Relaxed point defects in Ru2CoSi3 (P212121)

Each is one defect in a periodic cell, named by the atoms that it adds and removes. Nearby atoms may have rearranged, and its site needn't be the most stable one. Unless it was free, the lattice is the bulk crystal's, which may come from another functional.

One Co vacancy (Co15Ru32Si48, net moment 14.9 μB), relaxed in r2SCAN:
95
Lattice="0 0 9.2448 -9.2424 0 -4.6224 0 -13.9081 0" pbc="T T T"
Ru -8.67 -13.283 -4.034
Ru -8.592 -4.011 -3.963
Si -7.66 -6.215 -3.826
Si -6.236 -13.124 -3.108
Si -6.18 -8.545 -3.054
Si -6.187 -3.907 -3.01
Ru -7.57 -9.902 -1.667
Co -7.555 -5.255 -1.669
Ru -7.522 -0.62 -1.73
Si -8.477 -12.291 -1.59
Si -3.853 -12.306 -1.59
Si -8.499 -3.061 -1.607
Si -3.879 -3.058 -1.611
Si -8.526 -7.74 -1.536
Si -3.918 -7.737 -1.526
Si -5.334 -0.767 -0.799
Co -1.681 -12.204 -0.65
Si -5.361 -10.008 -0.705
Si -5.385 -5.359 -0.722
Co -6.294 -12.216 -0.643
Ru -6.344 -7.578 -0.583
Ru -1.714 -7.602 -0.604
Ru -6.279 -2.951 -0.646
Ru -1.655 -2.954 -0.647
Ru -8.66 -13.284 0.58
Ru -4.042 -13.283 0.582
Co -8.604 -8.669 0.631
Co -3.986 -8.653 0.629
Si -7.671 -10.859 0.695
Si -3.056 -10.849 0.686
Ru -8.586 -4.012 0.658
Ru -3.962 -4.005 0.651
Si -7.699 -1.596 0.728
Si -3.081 -1.598 0.726
Si -7.641 -6.203 0.806
Si -2.991 -6.19 0.797
Si -6.229 -13.133 1.518
Si -1.615 -13.141 1.512
Si -1.459 -8.589 1.537
Ru -0.678 -10.952 1.634
Si -6.172 -8.547 1.602
Si -6.183 -3.905 1.614
Si -1.572 -3.897 1.618
Ru -5.272 -10.951 1.658
Ru -5.195 -6.328 1.71
Ru -0.583 -6.33 1.75
Co -5.253 -1.702 1.672
Co -0.631 -1.704 1.673
Ru -7.521 -0.621 2.897
Ru -2.901 -0.624 2.895
Si -8.496 -12.317 3.039
Si -3.852 -12.303 3.035
Ru -7.616 -9.923 2.959
Ru -2.957 -9.899 2.95
Co -7.554 -5.253 2.953
Co -2.948 -5.254 2.958
Si -8.502 -3.061 3.017
Si -3.882 -3.058 3.015
Si -3.901 -7.724 3.085
Si -8.573 -7.774 3.213
Si -5.334 -0.772 3.83
Si -0.709 -0.768 3.824
Si -5.389 -9.992 3.921
Si -0.726 -10.012 3.899
Si -5.378 -5.363 3.89
Si -0.767 -5.363 3.91
Co -6.319 -12.2 3.985
Co -1.678 -12.204 3.984
Ru -6.339 -7.566 4.043
Ru -1.724 -7.577 4.042
Ru -6.279 -2.955 3.978
Ru -1.657 -2.952 3.979
Ru -4.041 -13.28 5.199
Co -3.992 -8.651 5.249
Si -7.735 -10.795 5.284
Si -3.055 -10.845 5.312
Ru -3.96 -4.01 5.275
Si -3.078 -1.594 5.35
Si -3.009 -6.194 5.424
Si -7.7 -1.596 5.35
Si -1.605 -13.133 6.141
Si -1.534 -8.56 6.2
Si -1.559 -3.905 6.242
Ru -5.273 -10.954 6.28
Ru -0.656 -10.957 6.28
Co -5.251 -1.704 6.291
Co -0.628 -1.702 6.294
Ru -5.197 -6.331 6.353
Ru -0.571 -6.346 6.362
Ru -2.901 -0.623 7.516
Ru -2.957 -9.909 7.576
Co -2.933 -5.258 7.577
Si -0.762 -5.378 8.535
Si -0.711 -0.771 8.451
Si -0.677 -9.927 8.598

One Ru vacancy (Co16Ru31Si48, net moment 15.2 μB), relaxed in r2SCAN:
95
Lattice="0 0 9.2448 -9.2424 0 -4.6224 0 -13.9081 0" pbc="T T T"
Ru -8.671 -13.302 -4.024
Co -8.625 -8.647 -3.982
Si -6.224 -13.149 -3.109
Si -6.189 -8.528 -3.047
Si -6.174 -3.892 -3.002
Ru -7.592 -9.898 -1.664
Co -7.544 -5.202 -1.723
Ru -7.518 -0.624 -1.729
Si -8.48 -12.312 -1.578
Si -3.856 -12.317 -1.581
Si -8.492 -3.087 -1.61
Si -3.863 -3.054 -1.614
Si -8.526 -7.687 -1.547
Si -3.906 -7.706 -1.52
Si -5.333 -0.774 -0.783
Si -5.367 -10.008 -0.702
Si -5.406 -5.349 -0.727
Co -6.31 -12.211 -0.638
Co -1.688 -12.209 -0.633
Ru -6.339 -7.575 -0.597
Ru -1.717 -7.564 -0.58
Ru -6.286 -2.952 -0.639
Ru -1.611 -3.011 -0.646
Ru -8.662 -13.289 0.589
Ru -4.035 -13.293 0.594
Co -8.613 -8.647 0.629
Co -4.002 -8.645 0.641
Ru -3.965 -3.999 0.642
Si -7.678 -10.849 0.7
Si -3.062 -10.847 0.701
Ru -8.569 -4.034 0.656
Si -7.702 -1.607 0.745
Si -3.049 -1.61 0.727
Si -7.633 -6.216 0.804
Si -3.028 -6.174 0.768
Si -6.227 -13.143 1.527
Si -1.616 -13.142 1.527
Si -1.487 -3.953 1.544
Si -6.17 -8.545 1.587
Si -1.536 -8.529 1.594
Ru -0.561 -6.266 1.646
Si -6.185 -3.906 1.642
Ru -5.281 -10.958 1.667
Ru -0.659 -10.959 1.663
Ru -5.207 -6.324 1.743
Co -0.583 -1.767 1.701
Co -5.253 -1.718 1.681
Co -2.914 -5.246 2.928
Ru -7.519 -0.629 2.902
Ru -2.897 -0.647 2.904
Si -8.485 -12.32 3.048
Si -3.862 -12.32 3.039
Ru -7.593 -9.898 2.966
Ru -2.967 -9.896 2.961
Co -7.614 -5.28 2.971
Si -3.845 -3.061 2.993
Si -8.553 -7.724 3.108
Si -3.901 -7.711 3.109
Si -8.557 -3.159 3.083
Si -0.723 -5.347 3.845
Si -5.342 -0.812 3.848
Si -0.7 -0.77 3.814
Si -5.371 -10.003 3.927
Si -0.745 -10.007 3.922
Si -5.421 -5.34 3.902
Co -6.314 -12.211 3.988
Co -1.69 -12.21 3.985
Ru -6.37 -7.556 4.04
Ru -1.699 -7.561 4.027
Ru -6.358 -2.978 4.036
Ru -1.634 -2.957 3.979
Ru -4.037 -13.296 5.203
Ru -3.964 -3.998 5.245
Si -7.681 -10.852 5.324
Si -3.062 -10.845 5.32
Co -4.004 -8.638 5.26
Si -7.68 -5.988 5.296
Si -3.009 -6.175 5.418
Si -7.746 -1.63 5.363
Si -3.058 -1.602 5.36
Si -1.605 -13.143 6.144
Si -1.544 -8.541 6.204
Si -1.556 -3.921 6.224
Ru -5.281 -10.961 6.285
Ru -0.657 -10.957 6.287
Ru -5.203 -6.313 6.343
Ru -0.585 -6.322 6.348
Co -5.249 -1.702 6.3
Co -0.612 -1.727 6.301
Ru -2.887 -0.633 7.535
Ru -2.967 -9.895 7.581
Co -2.927 -5.244 7.575
Si -0.752 -10.009 8.55
Si -0.694 -0.814 8.466
Si -0.629 -5.288 8.581

One Si vacancy (Co16Ru32Si47, net moment 17.2 μB), relaxed in r2SCAN:
95
Lattice="0 0 9.2448 -9.2424 0 -4.6224 0 -13.9081 0" pbc="T T T"
Ru -8.664 -13.277 -4.038
Co -8.611 -8.652 -3.969
Ru -8.585 -4.011 -3.972
Si -7.633 -6.194 -3.818
Si -6.214 -13.146 -3.106
Si -6.132 -8.569 -2.973
Si -6.183 -3.898 -3.007
Co -7.553 -5.258 -1.669
Ru -7.518 -0.624 -1.731
Si -8.507 -12.327 -1.583
Si -3.887 -12.262 -1.569
Ru -7.566 -9.962 -1.644
Si -8.499 -3.061 -1.614
Si -3.877 -3.058 -1.611
Si -8.528 -7.752 -1.531
Si -3.967 -7.795 -1.472
Si -5.325 -0.765 -0.797
Co -6.277 -12.168 -0.717
Si -5.383 -5.365 -0.719
Ru -6.273 -2.95 -0.651
Ru -1.657 -2.95 -0.65
Co -1.69 -12.192 -0.633
Ru -6.358 -7.575 -0.585
Ru -1.723 -7.581 -0.601
Ru -8.653 -13.279 0.586
Ru -4.048 -13.27 0.585
Co -8.621 -8.655 0.627
Ru -8.583 -4.007 0.647
Si -7.64 -10.826 0.68
Si -3.12 -10.804 0.656
Co -3.943 -8.611 0.685
Ru -3.961 -4.009 0.653
Si -7.696 -1.598 0.727
Si -3.079 -1.591 0.722
Si -7.63 -6.192 0.797
Si -3.027 -6.208 0.794
Si -6.231 -13.125 1.514
Si -1.614 -13.118 1.512
Si -6.119 -8.598 1.531
Si -1.577 -8.544 1.571
Si -6.187 -3.904 1.612
Si -1.565 -3.902 1.611
Ru -5.277 -10.96 1.703
Ru -0.648 -10.944 1.665
Ru -5.219 -6.334 1.73
Ru -0.586 -6.342 1.728
Co -5.247 -1.7 1.67
Co -0.626 -1.701 1.667
Co -2.937 -5.26 2.949
Ru -7.519 -0.624 2.895
Ru -2.895 -0.617 2.889
Si -8.473 -12.312 3.037
Si -3.853 -12.308 3.034
Ru -7.587 -9.895 2.963
Ru -2.956 -9.916 2.964
Co -7.554 -5.26 2.958
Si -8.497 -3.061 3.009
Si -3.878 -3.06 3.011
Si -8.522 -7.716 3.111
Si -3.912 -7.734 3.092
Si -5.324 -0.765 3.825
Si -0.703 -0.771 3.824
Si -5.369 -10.003 3.934
Si -0.738 -10.017 3.935
Si -5.384 -5.368 3.903
Si -0.764 -5.361 3.894
Co -6.302 -12.207 3.991
Co -1.671 -12.208 3.98
Ru -1.727 -7.581 4.037
Ru -6.274 -2.95 3.976
Ru -1.657 -2.951 3.973
Ru -6.339 -7.593 4.064
Ru -4.031 -13.271 5.209
Si -3.064 -10.862 5.321
Si -7.694 -10.843 5.297
Co -3.985 -8.666 5.257
Ru -3.964 -4.009 5.275
Si -7.701 -1.597 5.344
Si -3.013 -6.196 5.428
Si -3.07 -1.589 5.354
Si -1.603 -13.13 6.147
Si -1.55 -8.547 6.208
Si -1.563 -3.9 6.234
Ru -0.639 -10.956 6.287
Ru -5.322 -10.929 6.29
Ru -0.579 -6.335 6.348
Co -5.242 -1.693 6.29
Co -0.628 -1.698 6.292
Ru -5.195 -6.336 6.361
Ru -2.9 -0.605 7.524
Ru -2.95 -9.912 7.561
Co -2.934 -5.256 7.573
Si -0.75 -9.999 8.547
Si -0.768 -5.36 8.519
Si -0.71 -0.767 8.45
